Relaxed structures from a DFT study of these cases:
- a Si dangling bond (backed by three Si) with N in place of the Si near the interface of Al2O3 on Si(001)
- a Si dangling bond (backed by three Si) near the interface of Al2O3 on Si(001)

They can include metastable forms and reference structures, such as a clean host or a free molecule. Learned potentials proposed many of the starting structures, and made any amorphous part.

A periodic cell (Al54H3NO93Si103, charge +1, net moment 1 μB), relaxed in r2SCAN:
254
Lattice="10.8885 0 0 0 10.8885 0 0.0498 0.3116 31.9149" pbc="T T T"
O 1.47 4.267 0.036
O 4.048 7.115 0.113
Si 8.38 2.59 0.547
Si 0.247 5.308 0.519
Si 5.115 5.936 0.524
Si 6.018 10.444 0.491
Si 7.756 8.783 0.639
Si 10.709 0.449 0.678
Si 2.582 3.21 0.687
Si 3.05 8.274 0.712
Si 6.881 1.353 1.847
Si 1.394 6.98 1.807
Si 6.821 6.991 1.83
Si 1.45 1.569 1.946
Si 9.579 4.18 1.872
Si 9.509 9.716 1.891
Si 4.121 4.361 1.984
Si 4.324 9.697 1.997
Si 2.864 0.184 3.231
Si 5.537 2.866 3.156
Si 8.226 5.615 3.159
Si 0.057 8.341 3.181
Si 0.032 2.878 3.317
Si 2.728 5.685 3.314
Si 8.23 0.161 3.356
Si 5.564 8.29 3.369
Si 6.882 4.246 4.547
Si 4.177 1.565 4.6
Si 1.404 4.271 4.643
Si 9.579 6.983 4.562
Si 1.443 9.708 4.555
Si 9.597 1.527 4.686
Si 4.131 6.987 4.676
Si 6.903 9.664 4.706
Si 0.107 0.163 5.985
Si 5.517 0.188 5.992
Si 2.797 2.905 5.975
Si 8.229 2.924 5.984
Si 0.047 5.644 5.976
Si 5.523 5.593 5.962
Si 8.273 8.312 6.023
Si 2.779 8.376 5.988
Si 6.884 1.55 7.347
Si 4.16 4.257 7.329
Si 9.592 4.281 7.348
Si 1.427 7.001 7.335
Si 9.639 9.698 7.347
Si 1.452 1.541 7.361
Si 6.879 6.956 7.352
Si 4.146 9.721 7.354
Si 2.808 0.182 8.745
Si 8.269 0.183 8.698
Si 0.072 2.919 8.719
Si 5.518 2.914 8.701
Si 2.809 5.634 8.684
Si 8.246 5.622 8.738
Si 5.517 8.347 8.709
Si 0.092 8.357 8.724
Si 9.601 1.548 10.09
Si 4.194 1.55 10.071
Si 1.444 4.304 10.062
Si 6.876 4.256 10.076
Si 4.164 6.972 10.073
Si 9.61 7.015 10.071
Si 1.436 9.706 10.1
Si 6.908 9.709 10.055
Si 5.605 0.223 11.435
Si 2.806 2.912 11.398
Si 0.097 5.693 11.445
Si 2.8 8.325 11.445
Si 0.068 0.181 11.47
Si 8.206 2.892 11.463
Si 5.561 5.642 11.455
Si 8.248 8.353 11.457
Si 4.207 4.225 12.741
Si 9.559 4.336 12.712
Si 4.241 9.698 12.68
Si 1.459 1.568 12.768
Si 9.559 9.729 12.845
Si 6.927 1.527 12.937
Si 1.425 7.039 12.886
Si 6.929 6.99 12.854
Si 2.898 0.138 14.026
Si 10.873 2.962 14.027
Si 2.862 5.567 14.083
Si 5.569 8.442 14.128
Si 5.486 2.904 14.237
Si 8.3 5.605 14.235
Si 0.033 8.465 14.278
Si 8.316 0.175 14.381
Si 4.146 7.068 15.33
Si 1.435 4.181 15.356
Si 1.362 10.079 15.499
Si 4.08 1.479 15.562
Si 9.934 1.513 15.645
Si 6.947 4.178 15.583
Si 9.611 7.01 15.654
Si 6.818 9.715 15.716
N 0.689 0.804 16.067
Si 1.943 2.082 16.433
Si 2.598 8.332 16.65
Si 0.526 5.864 16.73
Si 5.718 5.903 16.661
Si 7.983 8.104 17.049
Si 5.617 0.459 17.107
Si 8.148 2.632 17.103
O 1.538 7.12 17.078
O 6.871 6.913 17.3
O 7.019 1.372 17.515
H 4.933 5.328 17.77
O 3.562 8.802 17.844
O 1.99 2.196 18.067
O 0.432 5.093 18.167
O 8.54 8.75 18.402
O 8.404 3.295 18.529
O 5.198 0.396 18.733
O 1.283 10.022 19.137
Al 1.529 0.816 19.244
Al 0.931 3.616 19.216
Al 7.001 0.858 19.439
Al 3.739 8.211 19.455
O 8.757 0.579 19.622
O 2.409 4.568 19.601
O 5.429 7.579 19.58
O 0.281 2.026 19.669
O 5.32 4.692 19.809
Al 1.113 6.029 19.757
O 7.889 5.565 19.863
Al 6.221 6.101 20.046
O 2.218 7.451 19.95
Al 8.622 9.604 19.952
O 10.658 7.201 20.087
Al 7.682 3.737 20.178
O 6.581 2.299 20.305
Al 0.798 8.777 20.313
O 6.883 10.118 20.306
Al 4.396 11.066 20.41
O 2.822 0.995 20.464
O 0.141 4.682 20.515
Al 3.834 4.381 20.57
Al 9.805 1.552 20.655
Al 9.109 6.574 20.714
O 4.259 9.365 20.689
O 10.133 9.609 20.831
Al 6.013 8.663 20.976
O 8.065 8.064 21.086
O 9.075 3.088 21.213
O 4.08 2.979 21.609
O 6.082 6.604 21.779
O 5.227 0.702 21.886
Al 2.706 1.902 22.007
O 3.378 5.472 21.986
O 10.616 0.9 22.052
Al 5.821 2.479 22.056
O 6.912 4.035 22.051
Al 10.443 4.363 22.148
O 1.373 9.203 22.072
O 9.067 5.64 22.246
O 1.45 3.152 22.303
Al 10.628 10.002 22.524
Al 4.629 6.434 22.744
O 6.198 9.113 22.734
O 7.348 1.642 22.899
Al 8.199 8.415 22.887
Al 6.653 10.904 22.899
Al 8.303 3.092 23.006
Al 2.154 4.628 22.975
O 0.703 5.59 23.027
Al 7.209 5.549 23.105
O 9.989 8.28 23.179
O 8.338 10.19 23.242
O 2.129 0.924 23.331
O 3.965 7.932 23.252
Al 2.417 8.75 23.382
O 10.048 3.126 23.494
Al 0.367 1.742 23.569
O 5.281 2.709 23.95
Al 10.894 6.964 23.941
O 5.465 5.541 23.976
O 7.638 7.125 23.958
O 7.921 4.322 24.324
Al 4.969 9.158 24.263
O 10.72 10.806 24.25
O 2.971 4.082 24.41
O 5.731 10.809 24.492
O 1.455 7.83 24.558
Al 4.734 4.175 24.7
O 3.202 9.771 24.659
Al 9.102 10.466 24.837
Al 2.168 0.429 25.084
Al 5.081 1.407 25.084
O 1.029 2.019 25.332
O 10.246 6.128 25.346
Al 8.858 5.042 25.595
Al 7.381 7.662 25.647
O 5.692 8.275 25.641
O 3.452 1.562 25.698
O 8.537 9.029 25.699
Al 2.304 3.14 25.86
O 8.546 0.6 26.181
Al 1.976 8.408 26.196
O 7.714 6.084 26.447
O 1.447 10.195 26.421
O 4.478 4.325 26.476
O 1.843 4.9 26.534
O 5.876 2.01 26.557
O 9.862 4.209 26.814
O 3.454 7.426 26.752
Al 0.273 5.719 26.906
Al 3.383 5.69 27.058
Al 7.351 1.36 27.181
O 0.778 7.497 27.174
Al 5.174 8.101 27.417
Al 8.221 9.737 27.366
O 2.724 2.881 27.736
Al 4.723 2.853 27.674
O 7.237 8.276 27.678
Al 0.411 10.853 27.721
O 9.938 9.713 27.947
Al 9.667 2.966 27.997
O 7.957 2.634 28.185
Al 7.607 6.577 28.172
O 7.048 10.874 28.216
O 10.615 1.508 28.332
O 5.642 6.529 28.254
O 4.675 9.413 28.389
O 9.425 6.882 28.541
Al 10.636 8.121 28.483
O 0.511 5.212 28.676
O 4.428 1.342 28.771
O 3.309 5.268 28.842
Al 2.699 1.53 28.947
Al 1.902 4.182 28.88
O 1.793 10.93 28.921
O 5.594 3.766 28.957
Al 5.451 10.743 29.12
O 7.954 5.213 29.295
Al 4.994 5.391 29.412
Al 7.277 3.626 29.533
Al 9.808 5.401 29.617
O 9.904 3.504 29.686
O 1.649 2.681 29.905
O 0.571 8.567 29.882
Al 10.851 2.063 30.171
Al 1.402 9.934 30.365
O 5.714 10.924 30.84
O 0.393 0.422 31.03
O 5.52 5.56 31.03
O 7.537 3.163 31.162
O 10.296 6.012 31.165
H 8.236 8.721 31.172
H 3.452 2.907 31.522
O 2.624 9.632 31.5
O 9.796 1.993 31.891

A periodic cell (Al54H3NO93Si103), relaxed in r2SCAN:
254
Lattice="10.8885 0 0 0 10.8885 0 0.0498 0.3116 31.9149" pbc="T T T"
O 1.469 4.266 0.037
O 4.048 7.116 0.112
Si 0.248 5.31 0.524
Si 5.117 5.939 0.529
Si 6.018 10.447 0.497
Si 8.38 2.594 0.552
Si 7.758 8.787 0.647
Si 10.712 0.454 0.684
Si 2.582 3.212 0.694
Si 3.051 8.274 0.718
Si 1.395 6.981 1.814
Si 6.822 6.992 1.837
Si 6.883 1.356 1.852
Si 9.58 4.183 1.878
Si 9.513 9.719 1.897
Si 1.452 1.571 1.954
Si 4.123 4.363 1.988
Si 4.325 9.7 2.003
Si 2.865 0.186 3.239
Si 5.539 2.869 3.163
Si 8.228 5.617 3.166
Si 0.059 8.343 3.188
Si 0.033 2.88 3.324
Si 2.731 5.686 3.32
Si 8.232 0.164 3.363
Si 5.565 8.293 3.375
Si 4.179 1.566 4.609
Si 6.884 4.248 4.557
Si 9.581 6.985 4.572
Si 1.445 9.71 4.566
Si 9.599 1.53 4.697
Si 1.407 4.273 4.651
Si 4.133 6.988 4.685
Si 6.905 9.666 4.715
Si 0.109 0.166 5.992
Si 5.519 0.19 5.998
Si 2.798 2.907 5.981
Si 8.229 2.926 5.991
Si 0.05 5.645 5.981
Si 5.524 5.596 5.968
Si 8.274 8.315 6.029
Si 2.781 8.376 5.994
Si 4.162 4.258 7.337
Si 1.429 7.002 7.346
Si 1.454 1.543 7.373
Si 6.886 1.552 7.359
Si 9.594 4.282 7.358
Si 6.881 6.958 7.363
Si 4.147 9.722 7.363
Si 9.64 9.7 7.358
Si 2.811 0.182 8.748
Si 8.272 0.185 8.703
Si 0.073 2.921 8.724
Si 5.519 2.916 8.704
Si 2.811 5.634 8.687
Si 8.249 5.623 8.741
Si 5.519 8.349 8.712
Si 0.094 8.358 8.727
Si 9.603 1.55 10.102
Si 4.195 1.553 10.079
Si 1.447 4.306 10.072
Si 6.878 4.258 10.083
Si 4.165 6.972 10.081
Si 9.613 7.015 10.081
Si 1.437 9.707 10.11
Si 6.908 9.711 10.064
Si 5.605 0.224 11.434
Si 2.81 2.915 11.395
Si 0.099 5.693 11.446
Si 2.8 8.321 11.445
Si 0.073 0.184 11.473
Si 8.204 2.893 11.464
Si 5.568 5.646 11.454
Si 8.25 8.355 11.454
Si 4.21 4.232 12.742
Si 9.558 4.335 12.719
Si 4.238 9.697 12.682
Si 1.464 1.575 12.776
Si 6.925 1.528 12.943
Si 1.428 7.036 12.895
Si 6.933 6.996 12.861
Si 9.564 9.727 12.851
Si 2.901 0.14 14.02
Si 10.88 2.967 14.02
Si 2.865 5.565 14.078
Si 5.572 8.447 14.121
Si 5.485 2.904 14.23
Si 8.306 5.615 14.232
Si 0.035 8.466 14.279
Si 8.319 0.179 14.377
Si 4.144 7.075 15.325
Si 1.434 4.19 15.365
Si 1.368 10.084 15.498
Si 4.077 1.479 15.568
Si 9.942 1.519 15.638
Si 6.944 4.186 15.572
Si 9.613 7.014 15.673
Si 6.822 9.712 15.722
N 0.699 0.816 16.07
Si 1.957 2.1 16.422
Si 2.593 8.331 16.644
Si 0.522 5.865 16.722
Si 5.72 5.911 16.654
Si 7.982 8.109 17.04
Si 5.621 0.453 17.08
Si 8.149 2.641 17.085
O 1.541 7.118 17.096
O 6.869 6.913 17.318
O 7.021 1.377 17.508
H 4.93 5.335 17.76
O 3.554 8.806 17.844
O 1.986 2.217 18.068
O 0.433 5.094 18.172
O 8.528 8.749 18.411
O 8.389 3.297 18.522
O 5.21 0.393 18.722
O 1.278 10.029 19.148
Al 1.533 0.823 19.232
Al 0.962 3.609 19.189
Al 7.004 0.869 19.411
Al 3.73 8.219 19.451
O 8.759 0.585 19.615
O 2.436 4.574 19.578
O 5.42 7.584 19.587
O 0.29 2.031 19.674
Al 1.117 6.026 19.739
O 5.348 4.683 19.814
O 7.893 5.574 19.858
Al 8.62 9.618 19.944
Al 6.226 6.112 20.03
O 2.216 7.454 19.958
O 10.658 7.195 20.087
Al 7.664 3.743 20.158
O 6.579 2.293 20.306
Al 0.794 8.775 20.309
O 6.883 10.139 20.32
O 2.837 0.999 20.447
Al 4.413 11.07 20.388
O 0.19 4.666 20.527
Al 9.805 1.566 20.644
Al 3.849 4.381 20.557
Al 9.098 6.596 20.701
O 4.258 9.374 20.686
O 10.126 9.604 20.833
Al 6.011 8.676 20.97
O 8.052 8.074 21.085
O 9.067 3.102 21.199
O 4.089 2.984 21.605
O 6.083 6.595 21.775
O 5.21 0.708 21.891
O 10.605 0.905 22.047
Al 2.744 1.874 22.006
Al 5.824 2.479 22.049
O 3.376 5.465 21.981
O 6.91 4.035 22.053
Al 10.418 4.386 22.131
O 1.369 9.2 22.07
O 9.063 5.66 22.234
O 1.473 3.105 22.34
Al 10.631 10.008 22.52
Al 4.625 6.433 22.733
O 6.192 9.113 22.733
O 7.344 1.643 22.899
Al 8.197 8.419 22.884
Al 6.646 10.905 22.893
Al 8.299 3.093 22.995
Al 2.151 4.613 22.965
O 0.7 5.577 23.027
Al 7.203 5.554 23.096
O 3.962 7.934 23.244
O 9.986 8.279 23.178
O 8.33 10.191 23.249
O 2.15 0.884 23.318
Al 2.411 8.747 23.378
Al 0.396 1.777 23.526
O 10.046 3.142 23.473
Al 10.892 6.96 23.931
O 5.277 2.711 23.952
O 5.461 5.549 23.975
O 7.637 7.128 23.955
O 10.732 10.797 24.244
O 7.922 4.328 24.318
Al 4.966 9.153 24.262
O 2.973 4.096 24.412
O 5.715 10.808 24.486
O 1.453 7.82 24.55
Al 4.735 4.181 24.697
O 3.187 9.741 24.691
Al 9.114 10.467 24.834
Al 2.147 0.425 25.076
Al 5.071 1.406 25.081
O 1.031 2.031 25.299
O 10.245 6.13 25.343
Al 8.858 5.044 25.59
Al 7.386 7.665 25.643
O 5.696 8.276 25.641
O 3.441 1.556 25.692
O 8.542 9.031 25.7
Al 2.306 3.14 25.85
O 8.546 0.6 26.179
Al 1.988 8.422 26.177
O 7.716 6.087 26.445
O 1.436 10.204 26.426
O 4.483 4.328 26.475
O 1.845 4.9 26.537
O 5.871 2.007 26.556
O 9.863 4.21 26.809
O 3.459 7.428 26.75
Al 0.276 5.728 26.901
Al 3.386 5.693 27.054
Al 7.35 1.363 27.177
O 0.786 7.506 27.163
Al 5.176 8.104 27.416
Al 8.222 9.741 27.363
O 2.728 2.882 27.729
Al 4.725 2.857 27.675
O 7.239 8.28 27.678
Al 0.409 10.854 27.733
O 9.935 9.716 27.95
Al 9.668 2.969 27.996
O 7.956 2.639 28.18
Al 7.61 6.581 28.17
O 7.049 10.879 28.215
O 10.614 1.511 28.333
O 5.645 6.532 28.255
O 4.68 9.418 28.386
O 9.43 6.886 28.535
Al 10.643 8.124 28.473
O 0.512 5.22 28.672
O 4.43 1.347 28.774
O 3.312 5.27 28.838
Al 2.7 1.535 28.947
Al 1.902 4.187 28.87
O 1.796 10.935 28.925
O 5.598 3.771 28.956
Al 5.453 10.747 29.124
O 7.958 5.218 29.293
Al 4.996 5.395 29.415
Al 7.281 3.631 29.534
Al 9.813 5.407 29.617
O 9.905 3.51 29.682
O 1.646 2.688 29.896
O 0.578 8.575 29.87
Al 10.851 2.07 30.179
Al 1.405 9.938 30.371
O 5.717 10.926 30.842
O 0.397 0.427 31.032
O 5.523 5.566 31.031
O 7.543 3.166 31.16
O 10.304 6.016 31.163
H 8.238 8.731 31.177
H 3.448 2.908 31.524
O 2.627 9.629 31.5
O 9.799 1.998 31.887

A periodic cell (Al54H3NO93Si103, charge -1, net moment 1 μB), relaxed in r2SCAN:
254
Lattice="10.8885 0 0 0 10.8885 0 0.0498 0.3116 31.9149" pbc="T T T"
O 1.44 4.264 0.056
O 4.038 7.129 0.112
Si 8.373 2.601 0.548
Si 0.225 5.315 0.529
Si 5.104 5.948 0.523
Si 6.009 10.452 0.497
Si 10.706 0.468 0.676
Si 2.562 3.217 0.699
Si 3.037 8.286 0.715
Si 7.748 8.795 0.654
Si 6.871 1.368 1.848
Si 1.379 6.992 1.811
Si 6.807 7.001 1.841
Si 9.561 4.192 1.886
Si 9.506 9.735 1.897
Si 1.436 1.579 1.964
Si 4.111 4.373 1.983
Si 4.31 9.711 2.003
Si 2.854 0.197 3.248
Si 5.529 2.883 3.163
Si 8.213 5.63 3.176
Si 0.05 8.358 3.191
Si 0.017 2.892 3.332
Si 2.719 5.699 3.317
Si 8.219 0.18 3.361
Si 5.551 8.307 3.378
Si 4.17 1.585 4.614
Si 6.868 4.263 4.566
Si 9.57 7.002 4.578
Si 1.433 9.723 4.577
Si 9.578 1.545 4.704
Si 1.395 4.29 4.655
Si 4.117 7.002 4.688
Si 6.892 9.683 4.717
Si 0.09 0.182 5.998
Si 5.51 0.208 6.005
Si 2.79 2.928 5.987
Si 8.215 2.944 6.005
Si 5.509 5.615 5.976
Si 0.041 5.664 5.99
Si 8.263 8.335 6.034
Si 2.771 8.389 6.005
Si 1.434 1.567 7.369
Si 6.872 1.57 7.375
Si 4.149 4.282 7.353
Si 9.582 4.305 7.369
Si 1.419 7.018 7.363
Si 6.868 6.979 7.369
Si 4.137 9.742 7.372
Si 9.628 9.715 7.372
Si 2.777 0.199 8.741
Si 8.266 0.206 8.719
Si 5.503 2.937 8.72
Si 0.07 2.95 8.734
Si 2.801 5.657 8.715
Si 0.082 8.371 8.747
Si 5.515 8.374 8.726
Si 8.239 5.652 8.75
Si 4.144 1.575 10.067
Si 9.612 1.57 10.109
Si 1.429 4.336 10.105
Si 6.876 4.282 10.091
Si 4.157 7.01 10.101
Si 9.602 7.033 10.11
Si 1.422 9.727 10.128
Si 6.907 9.733 10.086
Si 5.548 0.246 11.4
Si 2.778 2.923 11.422
Si 0.064 0.202 11.504
Si 8.222 2.921 11.46
Si 0.085 5.723 11.498
Si 5.567 5.677 11.457
Si 2.783 8.354 11.477
Si 8.27 8.395 11.493
Si 4.186 4.27 12.724
Si 4.21 9.749 12.711
Si 1.451 1.57 12.835
Si 9.578 4.319 12.776
Si 6.877 1.558 12.854
Si 6.947 7.017 12.868
Si 1.396 7.107 12.95
Si 9.579 9.764 12.925
Si 2.929 0.207 14.103
Si 10.87 2.92 14.121
Si 2.818 5.567 14.066
Si 5.559 8.457 14.107
Si 5.533 2.974 14.165
Si 8.179 0.214 14.316
Si 8.334 5.655 14.259
Si 0.099 8.598 14.42
Si 4.152 7.049 15.276
Si 1.466 4.154 15.398
Si 4.221 1.59 15.538
Si 9.537 1.65 15.602
Si 6.899 4.27 15.567
Si 9.66 7.043 15.696
Si 6.802 9.702 15.717
Si 1.621 10.137 15.781
Si 2.248 2.204 16.598
Si 0.564 5.853 16.734
Si 5.685 5.955 16.659
Si 2.699 8.257 16.66
N 1.458 0.653 16.823
Si 7.99 8.109 17.031
Si 5.631 0.453 17.058
Si 7.999 2.729 17.063
O 1.605 7.085 17.088
O 6.845 6.946 17.313
O 6.984 1.405 17.511
H 4.889 5.393 17.768
O 3.668 8.686 17.868
O 2.253 2.604 18.179
O 0.463 5.111 18.187
O 8.516 8.746 18.406
O 8.335 3.329 18.498
O 5.219 0.346 18.696
Al 1.513 0.735 18.831
O 1.281 9.934 19.145
Al 1.05 3.608 19.167
Al 7.004 0.853 19.401
O 0.311 1.986 19.459
Al 3.717 8.178 19.5
O 8.763 0.568 19.574
O 2.432 4.691 19.688
O 5.413 7.542 19.666
O 5.371 4.652 19.819
Al 1.11 6.01 19.777
O 7.899 5.551 19.868
Al 8.628 9.613 19.93
O 2.206 7.441 20.02
Al 6.241 6.08 20.078
O 10.651 7.171 20.118
Al 7.659 3.717 20.151
O 2.777 0.958 20.3
O 6.571 2.269 20.296
Al 0.793 8.748 20.315
O 6.905 10.138 20.338
Al 4.355 11.066 20.331
Al 9.878 1.556 20.526
O 0.162 4.616 20.502
Al 3.868 4.372 20.568
Al 9.097 6.566 20.707
O 4.259 9.373 20.682
O 10.114 9.578 20.834
Al 6.003 8.701 20.952
O 8.044 8.044 21.079
O 9.074 3.049 21.163
O 4.046 2.926 21.56
O 5.19 0.676 21.847
O 6.124 6.507 21.826
Al 2.66 1.812 21.867
O 10.639 0.906 21.973
Al 5.796 2.443 22.021
O 3.435 5.417 22.037
O 6.915 3.991 22.05
Al 10.426 4.337 22.108
O 1.362 9.184 22.079
O 9.073 5.623 22.243
O 1.448 3.085 22.308
Al 10.639 10.014 22.486
O 6.176 9.079 22.722
Al 4.662 6.407 22.771
Al 6.627 10.875 22.845
O 7.317 1.61 22.896
Al 2.162 4.573 22.948
Al 8.206 8.391 22.864
Al 8.296 3.046 22.96
O 0.713 5.546 23.005
Al 7.218 5.517 23.093
O 3.966 7.905 23.245
O 9.989 8.265 23.177
O 8.309 10.163 23.231
O 2.14 0.87 23.267
Al 2.41 8.708 23.361
Al 0.388 1.754 23.482
O 10.036 3.105 23.456
O 5.256 2.703 23.927
Al 10.892 6.929 23.898
O 5.481 5.541 24.035
O 7.656 7.105 23.951
Al 4.962 9.135 24.242
O 10.705 10.812 24.201
O 7.928 4.288 24.313
O 2.953 4.087 24.429
O 1.454 7.781 24.539
O 5.702 10.788 24.456
Al 4.725 4.163 24.691
O 3.172 9.714 24.676
Al 9.095 10.453 24.802
Al 2.142 0.406 25.023
Al 5.064 1.39 25.043
O 1.026 2.003 25.274
O 10.258 6.106 25.326
Al 8.86 5.029 25.569
Al 7.389 7.651 25.622
O 5.7 8.27 25.631
O 3.435 1.523 25.656
O 8.544 9.019 25.693
Al 2.307 3.092 25.828
O 8.537 0.581 26.165
Al 1.984 8.412 26.151
O 7.731 6.082 26.437
O 1.421 10.194 26.395
O 5.857 1.983 26.534
O 4.493 4.312 26.472
O 1.844 4.86 26.598
O 3.457 7.417 26.735
O 9.862 4.203 26.801
Al 0.269 5.725 26.891
Al 3.407 5.682 27.04
Al 7.34 1.35 27.154
O 0.782 7.502 27.153
Al 8.221 9.735 27.347
Al 5.181 8.099 27.402
O 2.747 2.843 27.694
Al 4.731 2.844 27.663
O 7.232 8.277 27.676
Al 0.405 10.855 27.702
O 9.935 9.716 27.942
Al 9.655 2.962 27.98
O 7.944 2.629 28.16
O 5.641 6.52 28.238
Al 7.609 6.579 28.157
O 7.047 10.873 28.207
O 10.609 1.511 28.313
O 4.679 9.405 28.384
O 9.419 6.897 28.541
Al 10.641 8.124 28.465
O 0.493 5.23 28.67
O 4.434 1.336 28.775
Al 1.893 4.188 28.765
O 3.316 5.255 28.82
Al 2.702 1.53 28.934
O 1.788 10.934 28.907
O 5.598 3.759 28.952
Al 5.455 10.736 29.117
O 7.951 5.214 29.28
Al 4.994 5.384 29.404
Al 7.284 3.623 29.52
Al 9.804 5.408 29.61
O 9.887 3.504 29.666
O 1.642 2.707 29.847
O 0.569 8.577 29.868
Al 10.857 2.082 30.156
Al 1.394 9.945 30.358
O 5.716 10.916 30.838
O 0.398 0.446 31.023
O 5.509 5.578 31.022
O 7.537 3.172 31.153
O 10.28 6.01 31.165
H 8.223 8.736 31.184
H 3.412 2.905 31.522
O 2.614 9.639 31.493
O 9.795 2.011 31.884
